Relaxed structures: P63/mmc Os(0001) on P63/mmc Ru(0001)

1 cell of Os(0001) on 1 of Ru(0001), with [1-210] along [11-20]; the film is strained by −1.1% and −1.1% in the plane and +0.6% along its normal. The learned potential PET-MAD placed the film on the substrate, for up to three pairs of terminations. DFT then relaxed up to 6 Å on each side of the interface, with the rest of the substrate held and the rest of the film rigid, and the same atoms of each slab alone.

The interface (Os6Ru6), relaxed in r2SCAN+rVV10:
12
Lattice="2.6992 0 0 -1.3496 2.3375 0 0 0 38.4" pbc="T T F"
Ru 0.001 1.557 7.441
Ru 1.35 0.779 9.493
Ru -0.001 1.557 11.644
Ru 1.342 0.782 13.765
Ru 0.005 1.554 15.894
Ru 1.339 0.784 18.023
Os 0.001 1.557 20.171
Os 1.338 0.785 22.325
Os 0.003 1.555 24.488
Os 1.337 0.785 26.669
Os -0.012 1.567 28.859
Os 1.337 0.789 30.959

The slab of P63/mmc Ru(0001) alone (Ru6), relaxed in r2SCAN+rVV10:
6
Lattice="2.6992 0 0 -1.3496 2.3375 0 0 0 24" pbc="T T F"
Ru 0.001 1.557 6.74
Ru 1.35 0.779 8.792
Ru -0.001 1.557 10.943
Ru 1.344 0.781 13.072
Ru 0.003 1.556 15.201
Ru 1.349 0.779 17.237

The strained slab of P63/mmc Os(0001) alone (Os6), relaxed in r2SCAN+rVV10:
6
Lattice="2.6992 0 0 -1.3496 2.3375 0 0 0 24" pbc="T T F"
Os 0.008 1.552 6.646
Os 1.354 0.775 8.73
Os 0.011 1.551 10.885
Os 1.344 0.781 13.082
Os -0.006 1.563 15.273
Os 1.343 0.785 17.372
